Relaxed structures from a DFT study of these cases:
- MoOCl4 adsorbed on a full inhibitor layer of (dimethylamino)trimethylsilane (bound by SiMe3(NMe2) → SiC5H14N* + ½ H2; 2.0 per nm²) on bare W(110)
- the reaction MoOCl4 → MoOCl3* + Cl* at a full inhibitor layer of (dimethylamino)trimethylsilane (bound by SiMe3(NMe2) → SiC5H14N* + ½ H2; 2.0 per nm²) on bare W(110)
- MoOCl4 adsorbed on a full inhibitor layer of (dimethylamino)trimethylsilane (bound by SiMe3(NMe2) → SiC5H14N* + ½ H2; 2.0 per nm²), less one molecule per cell, on bare W(110)
- the reaction MoOCl4 → MoOCl3* + Cl* at a full inhibitor layer of (dimethylamino)trimethylsilane (bound by SiMe3(NMe2) → SiC5H14N* + ½ H2; 2.0 per nm²), less one molecule per cell, on bare W(110)

They can include metastable forms and reference structures, such as a clean host or a free molecule. Learned potentials proposed many of the starting structures, and made any amorphous part.

A slab (C15Cl4H42MoN3OSi3W84), relaxed in r2SCAN+rVV10 with the first 42 atoms held:
153
Lattice="12.9382 0 0 -5.9863 11.47 0 0 0 27.5" pbc="T T F"
W 3.862 0.273 6
W 11.586 0.819 6
W 6.373 1.365 6
W 1.159 1.912 6
W 8.883 2.458 6
W 3.669 3.004 6
W -1.545 3.55 6
W 6.179 4.096 6
W 0.965 4.643 6
W 8.69 5.189 6
W 3.476 5.735 6
W -1.738 6.281 6
W 5.986 6.827 6
W 0.772 7.374 6
W 8.497 7.92 6
W 3.283 8.466 6
W -1.931 9.012 6
W 5.793 9.558 6
W 0.579 10.104 6
W -4.635 10.651 6
W 3.09 11.197 6
W 0 0 8.235
W 7.724 0.546 8.235
W 2.51 1.092 8.235
W 10.235 1.639 8.235
W 5.021 2.185 8.235
W -0.193 2.731 8.235
W 7.531 3.277 8.235
W 2.317 3.823 8.235
W 10.042 4.37 8.235
W 4.828 4.916 8.235
W -0.386 5.462 8.235
W 7.338 6.008 8.235
W 2.124 6.554 8.235
W -3.09 7.101 8.235
W 4.635 7.647 8.235
W -0.579 8.193 8.235
W 7.145 8.739 8.235
W 1.931 9.285 8.235
W -3.283 9.832 8.235
W 4.441 10.378 8.235
W -0.772 10.924 8.235
W -1.772 6.28 10.449
W 5.807 9.56 10.446
W 3.862 0.267 10.471
W 11.601 0.826 10.469
W 6.371 1.37 10.452
W 1.17 1.92 10.526
W 8.886 2.468 10.47
W 3.67 2.986 10.468
W -1.528 3.574 10.461
W 6.186 4.109 10.466
W 0.974 4.646 10.493
W 8.681 5.188 10.489
W 3.469 5.703 10.468
W 5.976 6.826 10.471
W 0.767 7.379 10.493
W 8.481 7.909 10.477
W 3.267 8.452 10.499
W -1.93 9.013 10.46
W 0.587 10.104 10.483
W -4.624 10.655 10.464
W 3.078 11.183 10.461
W 10.249 1.688 12.531
W 5.082 2.147 12.582
W 7.55 3.251 12.64
W 4.821 4.902 12.592
W -0.469 5.415 12.612
W -3.152 7.061 12.619
W 4.616 7.68 12.589
W -0.565 8.253 12.604
W 7.118 8.774 12.602
W -3.302 9.805 12.61
W 4.44 10.373 12.601
W -0.714 10.906 12.603
W -0.003 0.022 12.7
W 7.773 0.505 12.653
W 2.581 1.046 12.706
W -0.169 2.743 12.734
W 7.294 6.06 12.75
W 2.345 3.75 12.773
W 9.942 4.366 12.751
W 2.141 6.529 12.792
W 1.911 9.249 12.847
C 9.461 0.383 14.234
H 4.301 11.05 14.457
C -0.129 1.128 14.615
H 9.996 1.292 14.629
Cl -1.089 6.957 14.636
H 0.111 2.226 14.742
H 7.85 3.112 14.661
C 8.794 3.764 14.656
H 4.779 5.559 14.748
O 1.933 6.521 14.68
H -3.694 9.767 14.758
Mo 0.756 5.043 14.904
H -1.953 10.288 14.892
H 11.811 1.044 15.063
H 5.728 4.061 15.123
N 6.852 5.876 15.086
H 9.484 3.084 15.165
Cl 2.625 3.651 15.193
H 5.741 7.656 15.232
N 2.207 9.512 15.317
C -2.951 10.367 15.343
H 6.018 0.248 15.407
N 2.613 0.29 15.444
C 5.613 5.12 15.351
H 7.487 7.859 15.415
H 4.305 9.196 15.471
H 4.408 1.388 15.611
H 3.307 7.723 15.58
C 6.645 7.218 15.662
H 0.112 9.458 15.661
H 6.653 9.819 15.735
Si 2.436 11.263 15.678
H -3.39 7.223 15.835
H 6.874 1.682 15.92
Si 8.274 5.059 15.89
C 3.381 8.77 15.864
Si 0.921 0.488 16.014
Cl -1.1 3.897 15.989
C 6.807 0.603 16.063
H 0.984 7.966 16.085
C 1.022 9.049 16.095
C 3.624 0.995 16.258
H -2.902 9.854 16.315
H 5.277 5.229 16.39
C 9.382 6.407 16.535
C 7.161 10.314 16.564
H 3.188 1.821 16.809
H -2.587 5.999 16.825
H 6.524 7.175 16.754
H 4.078 0.31 16.983
H 3.393 8.828 16.958
H 7.906 9.629 16.975
H 6.538 0.405 17.104
H 1.105 9.361 17.145
H 4.506 11.167 17.093
C 9.469 0.052 17.208
H 6.974 3.373 17.269
Cl 1.086 5.726 17.291
H 9.511 1.13 17.399
H 1.191 2.602 17.411
C 7.669 4.194 17.444
H 8.906 6.815 17.432
H 6.432 10.494 17.357
C 0.867 1.569 17.536
H -0.174 1.612 17.867
H 8.547 3.784 17.954
H 7.197 4.893 18.14
H 3.052 11.05 18.095
H 1.449 1.112 18.344

A slab (C15Cl4H42MoN3OSi3W84), relaxed in r2SCAN+rVV10 with the first 42 atoms held:
153
Lattice="12.9382 0 0 -5.9863 11.47 0 0 0 27.5" pbc="T T F"
W 3.862 0.273 6
W 11.586 0.819 6
W 6.373 1.365 6
W 1.159 1.912 6
W 8.883 2.458 6
W 3.669 3.004 6
W -1.545 3.55 6
W 6.179 4.096 6
W 0.965 4.643 6
W 8.69 5.189 6
W 3.476 5.735 6
W -1.738 6.281 6
W 5.986 6.827 6
W 0.772 7.374 6
W 8.497 7.92 6
W 3.283 8.466 6
W -1.931 9.012 6
W 5.793 9.558 6
W 0.579 10.104 6
W -4.635 10.651 6
W 3.09 11.197 6
W 0 0 8.235
W 7.724 0.546 8.235
W 2.51 1.092 8.235
W 10.235 1.639 8.235
W 5.021 2.185 8.235
W -0.193 2.731 8.235
W 7.531 3.277 8.235
W 2.317 3.823 8.235
W 10.042 4.37 8.235
W 4.828 4.916 8.235
W -0.386 5.462 8.235
W 7.338 6.008 8.235
W 2.124 6.554 8.235
W -3.09 7.101 8.235
W 4.635 7.647 8.235
W -0.579 8.193 8.235
W 7.145 8.739 8.235
W 1.931 9.285 8.235
W -3.283 9.832 8.235
W 4.441 10.378 8.235
W -0.772 10.924 8.235
W -1.539 3.561 10.449
W 5.8 9.544 10.44
W 3.865 0.272 10.485
W 11.595 0.817 10.467
W 6.369 1.383 10.46
W 1.168 1.913 10.472
W 8.889 2.462 10.477
W 3.659 2.985 10.492
W 6.182 4.112 10.475
W 0.962 4.641 10.478
W 8.685 5.184 10.483
W 3.468 5.731 10.473
W -1.753 6.266 10.469
W 5.974 6.825 10.464
W 0.775 7.382 10.499
W 8.486 7.903 10.475
W 3.271 8.462 10.49
W -1.937 9.01 10.469
W 0.589 10.111 10.486
W -4.621 10.669 10.487
W 3.076 11.19 10.474
W 10.3 1.659 12.594
W 5.1 2.179 12.615
W -0.185 2.701 12.643
W 2.353 3.807 12.631
W 4.801 4.905 12.626
W -0.439 5.426 12.638
W -3.127 7.075 12.639
W 4.567 7.664 12.607
W -0.588 8.229 12.596
W 7.108 8.754 12.592
W -3.289 9.803 12.609
W 4.424 10.343 12.61
W -0.726 10.928 12.589
W -5.975 11.449 12.618
W 7.791 0.53 12.667
W 7.571 3.263 12.662
W 10.002 4.375 12.717
W 7.274 6.053 12.719
W 2.104 6.56 12.672
W 2.539 1.061 12.835
W 1.883 9.272 12.844
C 9.513 0.328 14.273
C 1.345 2.769 14.442
H 4.311 10.928 14.461
H 0.262 3.106 14.606
C 8.904 3.866 14.642
H 10.136 1.189 14.671
H 7.873 3.385 14.719
H 1.887 3.669 14.839
H -3.089 7.522 14.776
Cl 0.398 6.101 14.896
H -2.272 10.02 15.043
H 6.725 11.063 14.963
N 2.845 0.477 15.109
H 4.936 0.689 15.066
H 5.006 5.646 15.059
N 7.082 6.099 15.068
H -4.06 10.048 15.075
H 9.509 3.141 15.196
H 7.647 8.146 15.155
H 5.903 7.839 15.281
N 1.891 9.601 15.261
H 6.065 4.249 15.388
H -0.084 10.339 15.353
H 4.072 2.164 15.504
H 0.043 8.579 15.531
C -3.153 10.523 15.469
C 4.086 1.078 15.636
H 6.698 1.452 15.624
C 5.928 5.313 15.572
C -3.046 6.789 15.618
H 2.308 7.548 15.596
C 6.891 7.476 15.579
H 3.72 8.596 15.644
Si 1.441 1.404 15.724
Si 8.652 5.397 15.673
H -2.031 6.402 15.663
C -0.037 0.278 15.809
C 0.503 9.533 15.789
Si 2.556 11.23 15.759
C 2.672 8.516 15.928
H 12.006 0.881 15.956
C 7.325 1.016 16.398
H -3.185 7.425 16.5
Cl -1.154 3.633 16.624
H 5.779 5.482 16.645
H -3.126 10.375 16.558
H 4.218 0.844 16.698
H 6.961 7.506 16.675
H 7.027 11.106 16.69
H 7.942 1.817 16.819
H 0.496 9.617 16.882
H 2.571 8.573 17.016
H 4.568 10.322 16.989
H 6.708 0.624 17.209
O 2.046 5.056 17.221
C 3.735 10.994 17.195
Mo 0.398 5.233 17.396
H 10.137 0.502 17.458
C 1.826 1.873 17.484
C 8.433 4.963 17.48
H 2.579 2.654 17.592
H 7.706 4.164 17.638
H 9.391 4.624 17.881
H 2.183 0.979 18.007
H 0.931 2.21 18.008
H 8.123 5.825 18.078
Cl -0.424 7.286 18.088
H 3.212 10.624 18.08
Cl 0.109 4.418 19.555

A slab (C15Cl4H42MoN3OSi3W84), relaxed in r2SCAN+rVV10 with the first 42 atoms held:
153
Lattice="12.9382 0 0 -5.9863 11.47 0 0 0 27.5" pbc="T T F"
W 3.862 0.273 6
W 11.586 0.819 6
W 6.373 1.365 6
W 1.159 1.912 6
W 8.883 2.458 6
W 3.669 3.004 6
W -1.545 3.55 6
W 6.179 4.096 6
W 0.965 4.643 6
W 8.69 5.189 6
W 3.476 5.735 6
W -1.738 6.281 6
W 5.986 6.827 6
W 0.772 7.374 6
W 8.497 7.92 6
W 3.283 8.466 6
W -1.931 9.012 6
W 5.793 9.558 6
W 0.579 10.104 6
W -4.635 10.651 6
W 3.09 11.197 6
W 0 0 8.235
W 7.724 0.546 8.235
W 2.51 1.092 8.235
W 10.235 1.639 8.235
W 5.021 2.185 8.235
W -0.193 2.731 8.235
W 7.531 3.277 8.235
W 2.317 3.823 8.235
W 10.042 4.37 8.235
W 4.828 4.916 8.235
W -0.386 5.462 8.235
W 7.338 6.008 8.235
W 2.124 6.554 8.235
W -3.09 7.101 8.235
W 4.635 7.647 8.235
W -0.579 8.193 8.235
W 7.145 8.739 8.235
W 1.931 9.285 8.235
W -3.283 9.832 8.235
W 4.441 10.378 8.235
W -0.772 10.924 8.235
W 3.685 2.994 10.446
W -1.779 6.29 10.438
W 5.797 9.555 10.445
W 3.866 0.247 10.471
W 11.59 0.831 10.46
W 6.374 1.369 10.451
W 1.174 1.927 10.486
W 8.886 2.459 10.473
W -1.532 3.566 10.464
W 6.191 4.112 10.468
W 0.978 4.644 10.474
W 8.68 5.186 10.493
W 3.474 5.707 10.47
W 5.977 6.825 10.473
W 0.766 7.38 10.499
W 8.484 7.922 10.491
W 3.26 8.446 10.503
W -1.936 9.011 10.474
W 0.58 10.101 10.491
W -4.625 10.657 10.487
W 3.077 11.175 10.468
W 2.575 1.097 12.63
W 10.264 1.644 12.558
W 5.08 2.151 12.56
W 7.564 3.228 12.646
W 4.833 4.918 12.6
W -0.484 5.427 12.574
W -3.149 7.086 12.633
W 4.606 7.669 12.598
W -0.588 8.263 12.618
W 7.108 8.724 12.614
W 4.457 10.357 12.608
W -0.737 10.915 12.632
W -5.955 11.45 12.625
W 7.779 0.487 12.65
W -0.209 2.766 12.746
W 2.361 3.753 12.724
W 9.93 4.353 12.718
W -3.347 9.872 12.749
W 7.315 6.05 12.766
W 2.123 6.518 12.842
W 1.904 9.227 12.855
C 9.435 0.344 14.273
H 0.646 0.139 14.514
H 4.205 10.977 14.525
C -4.211 11.34 14.452
H 2.247 0.905 14.614
H 8.061 2.788 14.624
C 8.831 3.63 14.641
Cl -1.186 6.828 14.551
H 9.977 1.201 14.742
H 4.817 5.751 14.747
O 1.883 6.404 14.723
Mo 0.758 4.83 14.76
H 5.604 4.148 15.048
H 9.665 3.081 15.105
N 6.908 5.828 15.129
Cl -0.516 2.662 15.2
Cl 2.748 3.562 15.168
C 5.587 5.201 15.339
H 6.022 7.723 15.329
N 2.171 9.425 15.274
H -0.298 11.399 15.344
H 4.293 9.207 15.422
H -3.192 8.594 15.479
H -1.72 9.531 15.497
H 6.448 1.484 15.593
H 3.352 7.705 15.573
H 7.77 7.706 15.604
H 0.098 9.22 15.623
Si 2.221 11.203 15.588
C 6.845 7.158 15.774
C 3.386 8.763 15.831
H 6.554 9.746 15.807
C 6.491 0.435 15.887
Si 8.185 4.792 15.928
H -3.129 6.647 16.131
H 1.063 7.803 16.068
C 1.028 8.889 16.066
C -2.469 9.064 16.155
H 5.247 5.269 16.378
Si -4.326 11.046 16.387
C 6.861 10.422 16.605
H 6.197 11.292 16.563
H -1.976 8.28 16.737
C 9.466 5.833 16.754
H 6.665 7.071 16.855
H 3.402 8.858 16.922
H 6.284 0.366 16.961
H 1.159 1.952 16.99
H 6.611 3.119 17.03
H -2.596 5.221 16.992
N -3.115 10.006 17.022
Cl 0.37 5.23 17.131
H 1.085 9.236 17.107
C 9.081 0.06 17.216
H 4.131 11.191 17.23
C 7.364 3.847 17.329
H 9.086 1.142 17.384
C 1.81 1.162 17.356
H 2.833 1.544 17.369
H 6.724 9.93 17.571
H 9.085 6.255 17.688
H 8.149 3.315 17.875
H 6.9 4.533 18.044
H -1.382 10.829 17.954
H 2.57 11.078 18.061
C -2.324 10.317 18.199
H 1.517 0.959 18.391
H -2.067 9.39 18.723
H -2.877 10.949 18.89

A slab (C15Cl4H42MoN3OSi3W84, net moment 0.9 μB), relaxed in r2SCAN+rVV10 with the first 42 atoms held:
153
Lattice="12.9382 0 0 -5.9863 11.47 0 0 0 27.5" pbc="T T F"
W 3.862 0.273 6
W 11.586 0.819 6
W 6.373 1.365 6
W 1.159 1.912 6
W 8.883 2.458 6
W 3.669 3.004 6
W -1.545 3.55 6
W 6.179 4.096 6
W 0.965 4.643 6
W 8.69 5.189 6
W 3.476 5.735 6
W -1.738 6.281 6
W 5.986 6.827 6
W 0.772 7.374 6
W 8.497 7.92 6
W 3.283 8.466 6
W -1.931 9.012 6
W 5.793 9.558 6
W 0.579 10.104 6
W -4.635 10.651 6
W 3.09 11.197 6
W 0 0 8.235
W 7.724 0.546 8.235
W 2.51 1.092 8.235
W 10.235 1.639 8.235
W 5.021 2.185 8.235
W -0.193 2.731 8.235
W 7.531 3.277 8.235
W 2.317 3.823 8.235
W 10.042 4.37 8.235
W 4.828 4.916 8.235
W -0.386 5.462 8.235
W 7.338 6.008 8.235
W 2.124 6.554 8.235
W -3.09 7.101 8.235
W 4.635 7.647 8.235
W -0.579 8.193 8.235
W 7.145 8.739 8.235
W 1.931 9.285 8.235
W -3.283 9.832 8.235
W 4.441 10.378 8.235
W -0.772 10.924 8.235
W 5.806 9.56 10.446
W 3.863 0.268 10.471
W 11.601 0.824 10.468
W 6.37 1.371 10.451
W 1.17 1.918 10.522
W 8.887 2.47 10.47
W 3.667 2.988 10.469
W -1.529 3.574 10.459
W 6.184 4.111 10.467
W 0.977 4.65 10.496
W 8.681 5.188 10.493
W 3.468 5.706 10.468
W -1.771 6.278 10.452
W 5.977 6.827 10.468
W 0.766 7.38 10.492
W 8.481 7.908 10.476
W 3.266 8.448 10.501
W -1.931 9.012 10.464
W 0.587 10.106 10.479
W -4.623 10.655 10.465
W 3.078 11.182 10.46
W 10.246 1.684 12.535
W 7.774 0.505 12.649
W 5.078 2.152 12.58
W 7.543 3.251 12.637
W 4.814 4.907 12.593
W -0.466 5.412 12.614
W -3.151 7.058 12.629
W 4.619 7.676 12.586
W -0.559 8.258 12.599
W 7.124 8.772 12.599
W -3.3 9.809 12.608
W 4.446 10.373 12.601
W -0.715 10.908 12.602
W 0.001 0.02 12.698
W 2.58 1.05 12.709
W -0.176 2.737 12.727
W 2.341 3.751 12.769
W 9.937 4.355 12.761
W 7.293 6.06 12.75
W 1.917 9.252 12.84
W 2.138 6.533 12.852
C 9.463 0.382 14.235
H 4.299 11.045 14.46
C -0.123 1.136 14.606
H 9.997 1.288 14.638
Cl -1.177 6.955 14.599
H 0.12 2.235 14.733
H 7.793 3.143 14.654
C 8.761 3.76 14.654
O 1.96 6.473 14.689
H 4.759 5.556 14.751
H -3.674 9.769 14.771
Mo 0.63 5.009 14.93
H -1.94 10.303 14.908
H 11.818 1.058 15.056
H 5.711 4.06 15.126
N 6.836 5.874 15.085
H 9.423 3.058 15.168
Cl 2.564 3.661 15.193
H 5.721 7.655 15.22
N 2.198 9.51 15.3
N 2.617 0.3 15.444
H 6.013 0.264 15.382
C 5.596 5.119 15.352
H 7.467 7.861 15.402
C -2.939 10.378 15.355
H 4.292 9.187 15.481
H 4.403 1.413 15.609
H 3.287 7.717 15.585
H 0.099 9.47 15.621
C 6.626 7.22 15.652
H 6.632 9.836 15.723
Si 2.428 11.259 15.672
H 6.876 1.681 15.928
Si 8.258 5.06 15.893
H -3.424 7.237 15.861
C 3.363 8.765 15.864
Si 0.922 0.494 16.008
Cl -1.217 3.814 16.005
H 0.952 7.958 16.016
C 6.799 0.601 16.051
C 1.001 9.041 16.054
C 3.62 1.018 16.257
H -2.891 9.875 16.333
H 5.262 5.23 16.391
C 9.358 6.41 16.55
C 7.158 10.317 16.55
H 6.505 7.183 16.744
H 3.177 1.844 16.8
H -2.608 6.005 16.835
H 7.902 9.621 16.94
H 4.077 0.339 16.986
H 3.362 8.83 16.958
H 6.518 0.388 17.087
H 1.075 9.324 17.113
H 4.489 11.151 17.101
C 9.453 0.042 17.207
H 6.957 3.37 17.271
Cl 0.887 5.777 17.275
H 9.502 1.12 17.396
H 1.176 2.602 17.411
C 7.654 4.19 17.445
H 6.443 10.495 17.357
C 0.858 1.568 17.534
H 8.878 6.802 17.452
H -0.185 1.606 17.861
H 8.534 3.779 17.951
H 7.185 4.888 18.144
H 3.027 11.046 18.092
H 1.439 1.111 18.341

A slab (C15Cl4H42MoN3OSi3W84), relaxed in r2SCAN+rVV10 with the first 42 atoms held:
153
Lattice="12.9382 0 0 -5.9863 11.47 0 0 0 27.5" pbc="T T F"
W 3.862 0.273 6
W 11.586 0.819 6
W 6.373 1.365 6
W 1.159 1.912 6
W 8.883 2.458 6
W 3.669 3.004 6
W -1.545 3.55 6
W 6.179 4.096 6
W 0.965 4.643 6
W 8.69 5.189 6
W 3.476 5.735 6
W -1.738 6.281 6
W 5.986 6.827 6
W 0.772 7.374 6
W 8.497 7.92 6
W 3.283 8.466 6
W -1.931 9.012 6
W 5.793 9.558 6
W 0.579 10.104 6
W -4.635 10.651 6
W 3.09 11.197 6
W 0 0 8.235
W 7.724 0.546 8.235
W 2.51 1.092 8.235
W 10.235 1.639 8.235
W 5.021 2.185 8.235
W -0.193 2.731 8.235
W 7.531 3.277 8.235
W 2.317 3.823 8.235
W 10.042 4.37 8.235
W 4.828 4.916 8.235
W -0.386 5.462 8.235
W 7.338 6.008 8.235
W 2.124 6.554 8.235
W -3.09 7.101 8.235
W 4.635 7.647 8.235
W -0.579 8.193 8.235
W 7.145 8.739 8.235
W 1.931 9.285 8.235
W -3.283 9.832 8.235
W 4.441 10.378 8.235
W -0.772 10.924 8.235
W 6.386 1.362 10.431
W 3.864 0.272 10.474
W 11.597 0.824 10.476
W 1.167 1.908 10.523
W 8.891 2.472 10.478
W 3.675 2.976 10.473
W -1.527 3.571 10.461
W 6.183 4.108 10.481
W 0.967 4.643 10.495
W 8.681 5.194 10.486
W 3.47 5.707 10.467
W -1.763 6.275 10.467
W 5.976 6.828 10.466
W 0.766 7.376 10.489
W 8.467 7.908 10.464
W 3.265 8.449 10.498
W -1.935 9.008 10.457
W 5.801 9.559 10.452
W 0.588 10.106 10.471
W -4.626 10.655 10.465
W 3.079 11.182 10.459
W 10.236 1.677 12.542
W 7.758 0.5 12.638
W 5.078 2.116 12.598
W 4.845 4.966 12.584
W -3.151 7.063 12.617
W 4.596 7.66 12.607
W -0.57 8.273 12.592
W 7.108 8.753 12.59
W -3.306 9.819 12.585
W 4.423 10.362 12.605
W -0.735 10.919 12.596
W 12.914 0.021 12.708
W 7.579 3.274 12.65
W -0.46 5.415 12.657
W 2.523 0.998 12.763
W -0.17 2.744 12.752
W 2.277 3.758 12.75
W 9.965 4.355 12.759
W 7.31 6.029 12.783
W 2.121 6.543 12.812
W 1.897 9.239 12.835
C 9.386 0.351 14.241
Cl 4.179 3.485 14.404
Cl -1.452 7.05 14.489
H 4.22 11.014 14.468
C -0.301 1.161 14.6
H 9.899 1.255 14.659
H -0.089 2.268 14.743
H 7.926 3.265 14.703
C 8.945 3.797 14.691
O 1.911 6.433 14.699
Mo 1.035 4.768 14.782
H -3.657 9.788 14.811
H 11.644 1.059 15.049
H -1.98 10.419 15.043
H 9.562 3.05 15.205
N 7.146 6.05 15.227
H 6.306 7.957 15.179
H 8.08 7.957 15.237
H 5.897 0.136 15.327
N 2.476 0.383 15.33
H 5.022 5.98 15.265
N 2.15 9.452 15.305
C -3.011 10.475 15.403
H 4.256 9.152 15.464
C 7.185 7.467 15.614
H 3.272 7.678 15.602
H 0.052 9.366 15.627
H 4.354 1.237 15.735
H 6.593 9.817 15.662
Si 2.325 11.213 15.656
H 6.706 1.593 15.84
H 5.823 4.483 15.776
C 5.873 5.563 15.813
C 3.334 8.731 15.866
Si 0.779 0.518 15.965
C 6.663 0.514 16
Si 8.498 5.08 15.983
H 0.926 7.862 15.963
C 0.962 8.944 16.048
Cl -0.806 4.039 16.147
C 3.372 1.192 16.189
H 2.987 2.2 16.315
H -3.136 7.234 16.326
H -3.029 10.076 16.428
C 7.043 10.343 16.5
H 7.129 7.584 16.703
C 9.632 6.294 16.841
Cl 2.351 4.607 16.873
H 5.792 5.873 16.861
H 6.368 0.324 17.037
H 3.345 8.814 16.958
H 7.779 9.7 16.982
H -2.34 5.844 17.064
H 1.033 9.204 17.113
H 4.346 11.161 17.147
C 9.301 0.033 17.219
H 3.47 0.735 17.182
H 7.196 3.261 17.199
H 6.267 10.537 17.244
H 9.319 1.113 17.402
H 1.16 2.496 17.532
C 7.877 4.075 17.45
C 0.756 1.487 17.559
H 9.141 6.521 17.794
H -0.29 1.559 17.87
H 8.767 3.632 17.912
H 2.857 11.035 18.095
H 7.398 4.691 18.214
H 1.286 0.913 18.327

A slab (C15Cl4H42MoN3OSi3W84, net moment 0.8 μB), relaxed in r2SCAN+rVV10 with the first 42 atoms held:
153
Lattice="12.9382 0 0 -5.9863 11.47 0 0 0 27.5" pbc="T T F"
W 3.862 0.273 6
W 11.586 0.819 6
W 6.373 1.365 6
W 1.159 1.912 6
W 8.883 2.458 6
W 3.669 3.004 6
W -1.545 3.55 6
W 6.179 4.096 6
W 0.965 4.643 6
W 8.69 5.189 6
W 3.476 5.735 6
W -1.738 6.281 6
W 5.986 6.827 6
W 0.772 7.374 6
W 8.497 7.92 6
W 3.283 8.466 6
W -1.931 9.012 6
W 5.793 9.558 6
W 0.579 10.104 6
W -4.635 10.651 6
W 3.09 11.197 6
W 0 0 8.235
W 7.724 0.546 8.235
W 2.51 1.092 8.235
W 10.235 1.639 8.235
W 5.021 2.185 8.235
W -0.193 2.731 8.235
W 7.531 3.277 8.235
W 2.317 3.823 8.235
W 10.042 4.37 8.235
W 4.828 4.916 8.235
W -0.386 5.462 8.235
W 7.338 6.008 8.235
W 2.124 6.554 8.235
W -3.09 7.101 8.235
W 4.635 7.647 8.235
W -0.579 8.193 8.235
W 7.145 8.739 8.235
W 1.931 9.285 8.235
W -3.283 9.832 8.235
W 4.441 10.378 8.235
W -0.772 10.924 8.235
W 6.387 1.361 10.429
W 3.864 0.27 10.475
W 11.597 0.825 10.476
W 1.166 1.906 10.522
W 8.891 2.474 10.477
W 3.675 2.975 10.47
W -1.525 3.571 10.461
W 6.183 4.109 10.482
W 0.968 4.642 10.488
W 8.68 5.195 10.486
W 3.47 5.707 10.469
W -1.764 6.275 10.465
W 5.974 6.827 10.469
W 0.767 7.374 10.491
W 8.467 7.909 10.465
W 3.265 8.45 10.499
W -1.935 9.008 10.457
W 5.802 9.561 10.453
W 0.588 10.106 10.473
W -4.625 10.654 10.465
W 3.08 11.182 10.459
W 10.238 1.682 12.54
W 7.759 0.503 12.638
W 5.077 2.12 12.595
W 4.838 4.961 12.59
W -0.468 5.411 12.639
W -3.148 7.063 12.616
W 4.594 7.658 12.607
W -0.566 8.272 12.589
W 7.109 8.756 12.591
W -3.305 9.817 12.591
W 4.424 10.365 12.606
W -0.734 10.919 12.598
W 12.914 0.027 12.711
W 7.574 3.273 12.653
W 2.273 3.762 12.729
W 2.522 1.001 12.753
W -0.168 2.743 12.758
W 9.961 4.354 12.758
W 7.308 6.032 12.785
W 2.119 6.545 12.809
W 1.897 9.243 12.836
C 9.391 0.358 14.238
Cl 4.128 3.467 14.397
Cl -1.395 6.988 14.466
H 4.226 11.021 14.466
C -0.295 1.167 14.611
H 9.906 1.263 14.652
H 7.924 3.302 14.713
C 8.953 3.81 14.695
O 1.892 6.457 14.712
H -0.075 2.271 14.759
Mo 1.048 4.794 14.83
H -3.656 9.785 14.813
H -1.979 10.417 15.045
H 11.647 1.071 15.058
H 9.558 3.058 15.215
N 7.137 6.034 15.221
H 6.193 7.896 15.221
H 7.965 7.985 15.243
H 5.913 0.197 15.311
H 5.022 5.874 15.267
N 2.147 9.466 15.309
N 2.476 0.375 15.354
C -3.009 10.467 15.41
H 4.251 9.171 15.481
C 7.104 7.445 15.631
H 3.274 7.692 15.597
H 0.049 9.394 15.625
H 5.891 4.39 15.712
H 6.559 9.821 15.665
Si 2.332 11.228 15.657
H 4.354 1.228 15.764
C 5.892 5.471 15.794
H 6.74 1.625 15.879
C 3.328 8.743 15.872
Si 0.776 0.507 15.975
C 6.677 0.542 16.005
Si 8.53 5.119 15.97
H 0.913 7.887 15.972
C 0.955 8.969 16.052
C 3.372 1.175 16.219
Cl -0.802 4.075 16.183
H -3.162 7.319 16.216
H 2.987 2.181 16.357
H -3.022 10.056 16.431
C 7.036 10.33 16.5
H 7.066 7.544 16.723
C -3.299 6.396 16.771
Cl 2.385 4.586 16.89
H 5.802 5.736 16.854
H 7.778 9.671 16.95
H 6.368 0.325 17.033
H -2.32 5.981 17.005
H 3.332 8.817 16.965
H 1.024 9.235 17.115
H 4.359 11.177 17.141
C 9.311 0.041 17.22
H 3.475 0.708 17.208
H 7.307 3.302 17.265
H 6.282 10.515 17.27
H 9.323 1.12 17.411
H 1.145 2.485 17.544
C 7.975 4.137 17.479
C 0.742 1.476 17.569
H 9.147 6.644 17.717
H -0.306 1.548 17.874
H 8.888 3.727 17.924
H 2.874 11.033 18.093
H 7.504 4.76 18.243
H 1.267 0.904 18.342
